Relaxed structures from a DFT study of these cases:
- the reaction Al(dmae)* + F* + Hdmae(g) → Al(dmae)2* + HF(g) (dmae = 2-dimethylaminoethoxide) at a top Al atom (originally bonded to 6 F) on α-AlF3(01-12) at its sixfold site
- the reaction Al(dmae)2* + F* → Al vacancy + AlF(dmae)2(g) (dmae = 2-dimethylaminoethoxide) at a top Al atom (originally bonded to 6 F) on α-AlF3(01-12) at its sixfold site
- the reaction Al* + 3 F* → Al vacancy + AlF3(g) at a top Al atom (originally bonded to 6 F) on α-AlF3(01-12) at its sixfold site
- the reaction Al* + 3 F* + 2 Hdmae(g) → Al vacancy + AlF(dmae)2(g) + 2 HF(g) (dmae = 2-dimethylaminoethoxide) at a top Al atom (originally bonded to 6 F) on α-AlF3(01-12) at its sixfold site
- the vacancy left by removing a top Al atom (originally bonded to 6 F) and 3 F on α-AlF3(01-12) at its sixfold site
- the etch reaction AlF3(s) + 2 Hdmae(g) → AlF(dmae)2(g) + 2 HF(g) (dmae = 2-dimethylaminoethoxide) of bulk AlF3 (R-3c)
- a top Al atom (originally bonded to 6 F) carrying 1 dmae (the surface has 1 F fewer; dmae = 2-dimethylaminoethoxide) on α-AlF3(01-12) at its sixfold site
- a top Al atom (originally bonded to 6 F) carrying 2 dmae (the surface has 2 F fewer; dmae = 2-dimethylaminoethoxide) on α-AlF3(01-12) at its sixfold site

They can include metastable forms and reference structures, such as a clean host or a free molecule. Learned potentials proposed many of the starting structures, and made any amorphous part.

A slab (48 Al, 8 C, 142 F, 20 H, 2 N and 2 O atoms), relaxed in r2SCAN+rVV10 with the first 56 atoms held:
222
Lattice="13.872 0 0 0.5614 13.8607 0 0 0 30" pbc="T T F"
F 6.68 0.451 6
F 13.616 0.451 6.001
F 3.353 3.916 6
F 10.285 3.914 6.001
F 6.958 7.379 6.001
F 13.898 7.383 6
F 3.633 10.847 6
F 10.57 10.849 6
F 1.965 0.369 7.363
F 8.901 0.369 7.363
F 3.991 1.794 7.396
F 10.927 1.794 7.397
F 5.574 3.834 7.363
F 12.509 3.834 7.362
F 0.663 5.26 7.395
F 7.6 5.259 7.396
F 2.246 7.3 7.363
F 9.181 7.299 7.362
F 4.272 8.725 7.396
F 11.207 8.725 7.395
F 5.854 10.765 7.363
F 12.791 10.765 7.363
F 0.944 12.19 7.396
F 7.88 12.19 7.396
Al 0.153 0.141 7.579
Al 7.089 0.141 7.579
Al 3.762 3.606 7.579
Al 10.697 3.606 7.58
Al 0.434 7.072 7.579
Al 7.37 7.071 7.579
Al 4.042 10.536 7.579
Al 10.978 10.537 7.579
Al 3.605 0.18 7.966
Al 10.541 0.18 7.967
Al 0.277 3.646 7.966
Al 7.214 3.645 7.967
Al 3.886 7.111 7.966
Al 10.822 7.111 7.965
Al 0.559 10.576 7.966
Al 7.494 10.576 7.966
F 6.93 1.913 8.076
F 13.866 1.913 8.076
F 2.002 3.298 8.083
F 8.938 3.297 8.086
F 3.603 5.378 8.076
F 10.539 5.378 8.075
F 5.611 6.763 8.085
F 12.546 6.763 8.082
F 7.211 8.843 8.075
F 14.147 8.843 8.077
F 2.283 10.227 8.084
F 9.219 10.228 8.083
F 3.883 12.308 8.076
F 10.819 12.308 8.077
F 5.891 13.693 8.084
F 12.827 13.693 8.084
F 4.146 3.331 9.411
F 0.82 6.802 9.418
F 7.75 6.801 9.413
F 4.419 10.265 9.414
F 1.097 13.729 9.418
F 8.031 13.729 9.416
F 11.053 3.359 9.471
F 11.321 10.297 9.487
F 3.282 0.611 9.61
F 10.23 0.572 9.623
F 6.924 4.082 9.614
F 13.847 4.079 9.61
F 3.559 7.544 9.609
F 10.5 7.534 9.609
F 7.203 11.015 9.613
F 14.115 10.997 9.616
F 5.729 7.53 10.848
F 12.678 7.531 10.849
F 5.453 0.601 10.851
F 12.394 0.581 10.879
F 0.69 2.013 10.867
F 7.607 2.018 10.862
F 2.138 4.064 10.868
F 4.277 5.486 10.854
F 11.213 5.476 10.923
F 0.961 8.944 10.882
F 7.877 8.952 10.861
F 2.403 10.99 10.873
F 4.548 12.412 10.863
F 9.082 4.071 10.963
F 9.353 11.008 10.998
F 11.489 12.394 10.959
Al 0.273 0.277 11.128
Al 7.207 0.28 11.124
Al 3.89 3.743 11.117
Al 0.55 7.208 11.13
Al 7.485 7.21 11.121
Al 4.153 10.673 11.122
Al 3.745 0.281 11.337
Al 0.424 3.744 11.337
Al 7.364 3.748 11.344
Al 10.835 3.732 11.256
Al 4.021 7.212 11.334
Al 10.958 7.208 11.322
Al 0.69 10.672 11.348
Al 7.624 10.681 11.34
Al 11.102 10.669 11.281
Al 10.676 0.264 11.364
F 3.501 2.045 11.613
F 10.428 2.01 11.627
F 5.604 3.42 11.586
F 12.573 3.389 11.605
F 7.092 5.514 11.61
F 14.046 5.511 11.614
F 2.27 6.885 11.611
F 9.198 6.892 11.603
F 3.772 8.975 11.611
F 10.702 8.957 11.641
F 12.835 10.325 11.634
F 5.866 10.354 11.586
F 7.36 12.446 11.611
F 14.329 12.438 11.615
F 2.555 13.817 11.612
F 9.473 13.815 11.62
F 3.604 4.224 12.842
F 7.132 7.68 12.844
F 6.871 0.76 12.851
F 13.842 0.762 12.86
F 14.114 7.683 12.874
F 3.838 11.143 12.856
F 10.653 4.126 12.998
F 11.405 6.964 13.02
F 0.82 3.487 13.063
F 7.713 3.458 13.058
F 4.411 6.94 13.056
F 1.06 10.397 13.082
F 7.955 10.378 13.053
F 10.912 11.066 13.074
F 11.634 13.798 13.08
F 4.716 13.852 13.051
F 11.333 2.121 14.224
F 9.306 7.625 14.286
F 1.25 12.541 14.342
F 2.154 0.63 14.383
F 9.042 0.712 14.384
F 4.353 2.132 14.373
F 5.758 4.141 14.383
F 0.969 5.628 14.43
F 7.898 5.622 14.416
F 2.403 7.586 14.41
F 4.566 9.073 14.419
F 5.985 11.057 14.361
F 8.155 12.55 14.394
Al 0.408 0.414 14.488
Al 7.315 0.432 14.482
Al 4.041 3.873 14.472
Al 0.656 7.365 14.516
Al 7.579 7.351 14.475
F 11.487 9.035 14.512
Al 4.256 10.811 14.494
F 12.767 4.112 14.625
F 12.96 11.039 14.622
Al 10.842 0.438 14.844
Al 11.066 7.296 14.777
Al 7.721 10.786 14.843
Al 3.911 0.395 14.88
Al 11.004 3.78 14.853
Al 0.656 3.857 14.892
Al 7.511 3.857 14.87
Al 4.165 7.316 14.892
Al 0.858 10.82 14.902
Al 11.192 10.782 14.904
F 2.434 3.484 14.994
F 9.253 3.49 15.022
F 10.731 5.545 14.956
F 9.448 10.413 15.033
F 5.698 0.065 15.089
F 12.677 0.085 15.118
F 0.323 2.049 15.131
F 7.138 2.059 15.13
F 3.852 5.511 15.104
F 5.959 6.992 15.072
F 12.901 7.027 15.106
F 7.398 8.976 15.127
F 2.648 10.461 15.064
F 4.133 12.452 15.124
F 0.553 9.003 15.177
O 10.934 12.564 15.392
O 10.589 1.258 16.362
F 10.648 7.512 16.392
F 7.402 11.211 16.441
F 3.615 0.828 16.463
F 0.665 4.223 16.531
F 7.193 4.27 16.463
F 3.883 7.712 16.486
F 0.774 11.34 16.503
H 9.402 12.097 16.726
C 10.383 12.566 16.746
H 12.983 2.649 16.955
N 11.232 3.803 17.005
H 12.853 5.18 17
N 11.259 10.39 17.096
H 10.264 13.585 17.083
H 11.242 5.899 17.275
H 12.317 8.579 17.29
H 13.337 10.051 17.278
H 9.344 2.907 17.415
H 9.347 4.671 17.398
H 9.845 8.835 17.414
H 12.372 12.151 17.41
C 11.341 1.362 17.522
C 12.071 2.686 17.541
C 11.889 5.058 17.475
H 9.157 10.455 17.528
H 12.09 0.564 17.632
C 12.407 9.61 17.616
C 11.356 11.788 17.579
C 9.91 3.789 17.69
C 10.025 9.844 17.747
H 10.679 1.287 18.399
H 12.363 2.932 18.568
H 12.046 4.982 18.555
H 12.389 9.635 18.711
H 11.133 11.837 18.651
H 10.071 3.813 18.772
H 10.193 9.845 18.828

A slab (47 Al and 141 F atoms), relaxed in r2SCAN+rVV10 with the first 56 atoms held:
188
Lattice="13.872 0 0 0.5614 13.8607 0 0 0 30" pbc="T T F"
F 6.68 0.451 6
F 13.616 0.451 6.001
F 3.353 3.916 6
F 10.285 3.914 6.001
F 6.958 7.379 6.001
F 13.898 7.383 6
F 3.633 10.847 6
F 10.57 10.849 6
F 1.965 0.369 7.363
F 8.901 0.369 7.363
F 3.991 1.794 7.396
F 10.927 1.794 7.397
F 5.574 3.834 7.363
F 12.509 3.834 7.362
F 0.663 5.26 7.395
F 7.6 5.259 7.396
F 2.246 7.3 7.363
F 9.181 7.299 7.362
F 4.272 8.725 7.396
F 11.207 8.725 7.395
F 5.854 10.765 7.363
F 12.791 10.765 7.363
F 0.944 12.19 7.396
F 7.88 12.19 7.396
Al 0.153 0.141 7.579
Al 7.089 0.141 7.579
Al 3.762 3.606 7.579
Al 10.697 3.606 7.58
Al 0.434 7.072 7.579
Al 7.37 7.071 7.579
Al 4.042 10.536 7.579
Al 10.978 10.537 7.579
Al 3.605 0.18 7.966
Al 10.541 0.18 7.967
Al 0.277 3.646 7.966
Al 7.214 3.645 7.967
Al 3.886 7.111 7.966
Al 10.822 7.111 7.965
Al 0.559 10.576 7.966
Al 7.494 10.576 7.966
F 6.93 1.913 8.076
F 13.866 1.913 8.076
F 2.002 3.298 8.083
F 8.938 3.297 8.086
F 3.603 5.378 8.076
F 10.539 5.378 8.075
F 5.611 6.763 8.085
F 12.546 6.763 8.082
F 7.211 8.843 8.075
F 14.147 8.843 8.077
F 2.283 10.227 8.084
F 9.219 10.228 8.083
F 3.883 12.308 8.076
F 10.819 12.308 8.077
F 5.891 13.693 8.084
F 12.827 13.693 8.084
F 4.126 3.346 9.436
F 11.084 3.357 9.412
F 0.807 6.775 9.413
F 7.744 6.799 9.423
F 4.432 10.264 9.415
F 11.343 10.259 9.444
F 8.012 13.749 9.432
F 1.111 13.749 9.453
F 3.322 0.594 9.629
F 10.266 0.614 9.62
F 13.839 4.047 9.623
F 6.885 4.07 9.613
F 3.565 7.527 9.617
F 10.508 7.542 9.618
F 7.192 11 9.613
F 14.072 11.04 9.577
F 0.939 8.925 10.767
F 2.419 10.985 10.793
F 11.525 12.396 10.819
F 5.475 0.605 10.936
F 12.436 0.617 10.86
F 7.6 2.029 10.9
F 2.113 4.057 10.915
F 9.056 4.086 10.861
F 4.252 5.481 10.905
F 11.196 5.499 10.902
F 5.721 7.523 10.89
F 12.668 7.531 10.882
F 7.869 8.939 10.853
F 9.358 10.991 10.944
F 4.559 12.406 10.911
F 0.664 2.011 10.985
Al 10.8 3.744 11.115
Al 0.544 7.204 11.118
Al 7.482 7.213 11.134
Al 4.162 10.67 11.129
Al 0.269 0.257 11.203
Al 7.239 0.27 11.176
Al 3.871 3.736 11.155
Al 0.702 10.656 11.227
Al 11.119 10.707 11.184
Al 7.345 3.749 11.341
Al 7.63 10.674 11.345
Al 3.762 0.278 11.379
Al 10.721 0.268 11.394
Al 0.392 3.745 11.361
Al 4.01 7.211 11.355
Al 10.952 7.238 11.357
F 3.497 2.042 11.637
F 10.427 2.077 11.608
F 5.592 3.438 11.629
F 12.507 3.463 11.624
F 7.097 5.515 11.603
F 14.027 5.518 11.612
F 2.251 6.9 11.617
F 9.203 6.905 11.624
F 3.755 8.974 11.611
F 5.861 10.343 11.597
F 12.856 10.321 11.603
F 7.371 12.428 11.606
F 14.354 12.385 11.613
F 2.569 13.814 11.64
F 9.507 13.8 11.571
F 10.725 8.994 11.65
F 7.014 0.732 12.921
F 3.554 4.199 12.899
F 10.462 4.266 12.88
F 7.166 7.654 12.876
F 14.117 7.702 12.874
F 1.222 10.204 12.883
F 3.794 11.111 12.888
F 10.927 11.209 12.945
F 13.851 0.617 12.991
F 7.967 10.307 13.032
F 11.707 13.845 12.991
F 4.169 0.007 13.103
F 0.707 3.509 13.104
F 7.757 3.537 13.068
F 4.364 6.942 13.091
F 11.36 6.974 13.096
F 1.401 12.394 14.162
F 8.074 12.476 14.239
F 5.704 4.171 14.426
F 0.751 5.589 14.403
F 9.335 7.64 14.377
F 4.444 9.063 14.436
F 11.581 9.167 14.385
F 5.98 10.963 14.37
F 13.122 11.091 14.386
F 2.201 0.597 14.468
F 4.272 2.16 14.476
F 12.408 3.722 14.536
Al 3.964 3.881 14.547
Al 10.786 4.167 14.538
F 7.939 5.621 14.454
Al 0.61 7.343 14.526
Al 7.59 7.362 14.525
F 2.344 7.498 14.491
Al 0.935 10.742 14.513
Al 4.263 10.808 14.529
Al 0.487 0.316 14.647
Al 7.379 0.366 14.607
Al 11.239 10.896 14.648
Al 0.51 3.788 14.925
Al 7.449 3.837 14.888
Al 4.153 7.304 14.938
Al 11.081 7.525 14.912
F 9.535 10.462 14.936
Al 7.778 10.8 14.853
Al 3.951 0.382 14.96
F 7.076 2.112 15.032
F 5.719 0.064 15.142
F 8.954 0.491 15.084
F 0.264 2.03 15.085
F 9.362 3.451 15.087
F 2.315 3.586 15.108
F 5.953 7.002 15.076
F 0.564 9.078 15.108
F 3.825 5.52 15.171
F 10.777 5.712 15.214
F 12.875 7.142 15.162
F 7.435 8.981 15.152
F 2.581 10.512 15.172
F 4.16 12.424 15.17
F 14.116 13.562 15.949
F 11.388 11.842 15.974
F 7.46 11.248 16.422
F 3.652 0.781 16.545
F 7.29 4.272 16.482
F 13.994 4.291 16.457
F 3.879 7.736 16.519
F 10.769 7.941 16.486

A slab (47 Al and 141 F atoms), relaxed in r2SCAN+rVV10 with the first 56 atoms held:
188
Lattice="13.872 0 0 0.5614 13.8607 0 0 0 30" pbc="T T F"
F 6.68 0.451 6
F 13.616 0.451 6.001
F 3.353 3.916 6
F 10.285 3.914 6.001
F 6.958 7.379 6.001
F 13.898 7.383 6
F 3.633 10.847 6
F 10.57 10.849 6
F 1.965 0.369 7.363
F 8.901 0.369 7.363
F 3.991 1.794 7.396
F 10.927 1.794 7.397
F 5.574 3.834 7.363
F 12.509 3.834 7.362
F 0.663 5.26 7.395
F 7.6 5.259 7.396
F 2.246 7.3 7.363
F 9.181 7.299 7.362
F 4.272 8.725 7.396
F 11.207 8.725 7.395
F 5.854 10.765 7.363
F 12.791 10.765 7.363
F 0.944 12.19 7.396
F 7.88 12.19 7.396
Al 0.153 0.141 7.579
Al 7.089 0.141 7.579
Al 3.762 3.606 7.579
Al 10.697 3.606 7.58
Al 0.434 7.072 7.579
Al 7.37 7.071 7.579
Al 4.042 10.536 7.579
Al 10.978 10.537 7.579
Al 3.605 0.18 7.966
Al 10.541 0.18 7.967
Al 0.277 3.646 7.966
Al 7.214 3.645 7.967
Al 3.886 7.111 7.966
Al 10.822 7.111 7.965
Al 0.559 10.576 7.966
Al 7.494 10.576 7.966
F 6.93 1.913 8.076
F 13.866 1.913 8.076
F 2.002 3.298 8.083
F 8.938 3.297 8.086
F 3.603 5.378 8.076
F 10.539 5.378 8.075
F 5.611 6.763 8.085
F 12.546 6.763 8.082
F 7.211 8.843 8.075
F 14.147 8.843 8.077
F 2.283 10.227 8.084
F 9.219 10.228 8.083
F 3.883 12.308 8.076
F 10.819 12.308 8.077
F 5.891 13.693 8.084
F 12.827 13.693 8.084
F 4.145 3.35 9.424
F 11.056 3.336 9.433
F 0.818 6.82 9.421
F 7.745 6.797 9.409
F 11.337 10.244 9.423
F 4.406 10.287 9.445
F 1.109 13.75 9.443
F 7.98 13.751 9.462
F 3.355 0.6 9.635
F 10.249 0.568 9.622
F 6.912 4.072 9.618
F 13.837 4.07 9.609
F 10.474 7.516 9.594
F 3.577 7.555 9.616
F 14.149 10.986 9.625
F 7.152 11.055 9.585
F 12.415 0.608 10.838
F 2.133 4.093 10.842
F 11.185 5.441 10.845
F 7.884 8.957 10.792
F 0.687 2.023 10.93
F 7.587 2.021 10.948
F 9.063 4.076 10.927
F 4.281 5.507 10.879
F 12.658 7.527 10.877
F 5.74 7.565 10.878
F 0.955 8.954 10.901
F 9.345 10.995 10.897
F 11.491 12.345 10.865
F 4.571 12.424 10.919
F 2.416 10.995 11.007
F 5.484 0.599 11.058
Al 3.87 3.762 11.139
Al 0.554 7.216 11.135
Al 7.483 7.22 11.108
Al 0.255 0.285 11.192
Al 7.249 0.276 11.219
Al 10.816 3.695 11.185
Al 11.096 10.649 11.159
Al 4.171 10.69 11.165
Al 7.628 10.685 11.246
Al 0.418 3.757 11.341
Al 4.025 7.227 11.348
Al 10.945 7.158 11.28
Al 10.722 0.236 11.397
Al 3.735 0.3 11.401
Al 7.344 3.764 11.353
Al 0.67 10.683 11.382
F 10.642 8.925 11.54
F 10.416 2.019 11.603
F 3.485 2.068 11.625
F 12.548 3.417 11.602
F 5.585 3.452 11.607
F 7.073 5.548 11.606
F 14.031 5.532 11.584
F 2.278 6.905 11.623
F 9.185 6.883 11.601
F 3.788 8.991 11.641
F 5.907 10.335 11.596
F 12.795 10.306 11.594
F 14.302 12.43 11.611
F 2.552 13.819 11.628
F 9.501 13.761 11.568
F 7.386 12.408 11.658
F 13.827 0.697 12.946
F 3.555 4.247 12.875
F 14.123 7.681 12.878
F 7.227 7.793 12.86
F 4.025 11.176 12.932
F 7.13 0.681 13.033
F 0.866 3.581 13.035
F 10.559 4.11 12.964
F 11.312 6.687 12.976
F 8.028 10.293 12.975
F 10.799 10.973 12.997
F 11.667 13.773 12.996
F 4.069 0.06 13.147
F 7.712 3.546 13.061
F 4.459 6.962 13.068
F 0.913 10.388 13.131
F 11.813 8.842 13.666
F 12.694 4.416 14.218
F 7.904 5.713 14.293
F 4.626 9.121 14.344
F 1.128 12.496 14.339
F 5.689 4.185 14.376
F 1.036 5.713 14.4
F 2.459 7.692 14.399
F 9.432 7.665 14.406
F 7.962 12.45 14.409
F 4.2 2.203 14.499
Al 3.948 3.952 14.536
Al 0.727 7.414 14.515
Al 7.649 7.399 14.479
F 2.056 0.592 14.58
Al 11.256 7.369 14.639
Al 11.24 10.239 14.552
Al 4.268 10.824 14.599
Al 7.847 10.761 14.626
Al 0.277 0.445 14.664
Al 10.989 4.02 14.684
Al 7.282 0.472 14.771
F 12.733 11.006 14.835
Al 0.493 3.958 14.855
Al 7.477 3.959 14.868
Al 4.208 7.39 14.887
F 6.093 10.949 14.888
Al 3.81 0.451 14.991
F 0.225 2.21 14.977
F 2.637 10.473 15.047
Al 0.808 10.864 14.984
F 7.13 2.208 15.078
F 2.329 3.683 15.131
F 9.251 3.779 15.053
F 3.882 5.621 15.145
F 12.941 7.069 15.115
F 6.043 7.155 15.099
F 9.584 10.68 15.127
F 5.622 0.148 15.171
F 0.517 9.023 15.166
F 7.647 9.075 15.203
F 4.175 12.454 15.193
F 10.826 5.757 15.285
F 11.436 2.66 15.484
F 13.054 0.056 15.822
F 8.578 0.241 15.756
F 11.108 8.835 15.785
F 7.157 4.52 16.409
F 14.032 4.454 16.411
F 3.968 7.889 16.458
F 3.615 0.81 16.6
F 0.726 11.153 16.608

A slab (47 Al and 141 F atoms), relaxed in r2SCAN+rVV10 with the first 56 atoms held:
188
Lattice="13.872 0 0 0.5614 13.8607 0 0 0 30" pbc="T T F"
F 6.68 0.451 6
F 13.616 0.451 6.001
F 3.353 3.916 6
F 10.285 3.914 6.001
F 6.958 7.379 6.001
F 13.898 7.383 6
F 3.633 10.847 6
F 10.57 10.849 6
F 1.965 0.369 7.363
F 8.901 0.369 7.363
F 3.991 1.794 7.396
F 10.927 1.794 7.397
F 5.574 3.834 7.363
F 12.509 3.834 7.362
F 0.663 5.26 7.395
F 7.6 5.259 7.396
F 2.246 7.3 7.363
F 9.181 7.299 7.362
F 4.272 8.725 7.396
F 11.207 8.725 7.395
F 5.854 10.765 7.363
F 12.791 10.765 7.363
F 0.944 12.19 7.396
F 7.88 12.19 7.396
Al 0.153 0.141 7.579
Al 7.089 0.141 7.579
Al 3.762 3.606 7.579
Al 10.697 3.606 7.58
Al 0.434 7.072 7.579
Al 7.37 7.071 7.579
Al 4.042 10.536 7.579
Al 10.978 10.537 7.579
Al 3.605 0.18 7.966
Al 10.541 0.18 7.967
Al 0.277 3.646 7.966
Al 7.214 3.645 7.967
Al 3.886 7.111 7.966
Al 10.822 7.111 7.965
Al 0.559 10.576 7.966
Al 7.494 10.576 7.966
F 6.93 1.913 8.076
F 13.866 1.913 8.076
F 2.002 3.298 8.083
F 8.938 3.297 8.086
F 3.603 5.378 8.076
F 10.539 5.378 8.075
F 5.611 6.763 8.085
F 12.546 6.763 8.082
F 7.211 8.843 8.075
F 14.147 8.843 8.077
F 2.283 10.227 8.084
F 9.219 10.228 8.083
F 3.883 12.308 8.076
F 10.819 12.308 8.077
F 5.891 13.693 8.084
F 12.827 13.693 8.084
F 4.145 3.342 9.42
F 0.805 6.789 9.416
F 7.757 6.807 9.422
F 4.433 10.27 9.417
F 11.344 10.254 9.439
F 8.021 13.736 9.409
F 11.062 3.359 9.456
F 1.063 13.758 9.479
F 3.284 0.589 9.621
F 10.249 0.63 9.615
F 13.848 4.041 9.622
F 6.92 4.078 9.615
F 3.581 7.535 9.615
F 10.519 7.536 9.618
F 7.18 11.005 9.608
F 14.089 11.027 9.588
F 0.94 8.927 10.792
F 2.421 10.985 10.816
F 11.49 12.401 10.789
F 5.445 0.604 10.867
F 7.599 2.018 10.869
F 9.077 4.05 10.927
F 2.137 4.058 10.86
F 4.279 5.485 10.885
F 5.746 7.534 10.882
F 12.674 7.53 10.912
F 7.88 8.948 10.867
F 9.347 10.992 10.903
F 4.55 12.411 10.899
F 12.387 0.569 10.982
F 0.647 1.989 10.991
F 11.202 5.492 10.969
Al 7.188 0.284 11.119
Al 3.882 3.743 11.139
Al 0.564 7.202 11.132
Al 7.495 7.212 11.136
Al 4.162 10.673 11.135
Al 10.823 3.724 11.201
Al 11.111 10.691 11.176
Al 10.664 0.249 11.347
Al 0.261 0.253 11.252
Al 10.957 7.236 11.345
Al 0.704 10.652 11.262
Al 7.625 10.679 11.333
Al 3.737 0.28 11.368
Al 0.426 3.741 11.361
Al 7.353 3.745 11.353
Al 4.035 7.212 11.353
F 3.499 2.045 11.61
F 5.6 3.427 11.593
F 12.544 3.43 11.611
F 7.117 5.515 11.604
F 14.045 5.517 11.598
F 2.28 6.895 11.603
F 9.217 6.911 11.618
F 3.775 8.977 11.606
F 10.719 8.992 11.647
F 12.839 10.348 11.602
F 5.872 10.353 11.598
F 7.369 12.444 11.587
F 14.352 12.383 11.625
F 9.459 13.799 11.563
F 10.447 2.007 11.67
F 2.555 13.815 11.655
F 6.908 0.748 12.862
F 3.6 4.205 12.882
F 7.22 7.666 12.881
F 14.166 7.7 12.885
F 1.23 10.25 12.922
F 3.848 11.122 12.895
F 10.838 11.231 12.897
F 13.785 0.577 13.045
F 0.876 3.524 13.047
F 10.532 4.157 12.956
F 7.979 10.405 13.042
F 11.452 13.6 13.033
F 4.167 0.007 13.08
F 7.705 3.475 13.07
F 4.445 6.958 13.071
F 11.334 7.043 13.119
Al 10.678 12.389 14.245
F 12.604 3.649 14.312
F 3.622 2.055 14.432
F 0.402 5.541 14.393
F 7.2 5.538 14.449
F 2.347 6.948 14.411
F 3.895 8.993 14.445
F 0.642 12.311 14.356
F 7.325 12.463 14.35
F 2.63 13.82 14.412
Al 7.162 0.312 14.515
F 5.623 3.437 14.46
Al 3.899 3.789 14.539
F 9.251 6.845 14.498
Al 0.623 7.256 14.532
Al 7.528 7.267 14.535
F 12.994 10.268 14.55
F 5.897 10.364 14.492
F 9.423 13.674 14.467
Al 10.861 3.708 14.628
Al 0.755 10.578 14.592
Al 4.176 10.719 14.551
Al 0.369 0.234 14.752
Al 3.765 0.293 14.944
F 10.757 2.082 14.926
Al 7.392 3.74 14.92
Al 0.455 3.758 14.892
Al 11.051 7.096 14.883
Al 4.09 7.218 14.928
Al 7.708 10.721 14.879
F 9.464 11.219 14.891
F 0.624 1.989 14.966
F 7.631 1.904 15.071
F 9.163 4.017 15.082
F 4.305 5.413 15.093
F 12.841 7.349 15.133
F 5.893 7.488 15.142
F 7.956 8.897 15.051
F 4.526 12.319 15.142
F 5.561 0.543 15.172
F 2.278 3.977 15.158
F 1.021 8.855 15.181
F 2.471 10.857 15.16
F 11.17 5.391 15.298
F 11.798 12.544 15.419
F 10.667 8.337 15.885
F 13.645 0.01 16.264
F 3.371 0.597 16.526
F 7.008 4.019 16.515
F 13.904 4.113 16.464
F 3.683 7.521 16.513
F 7.396 11.023 16.481
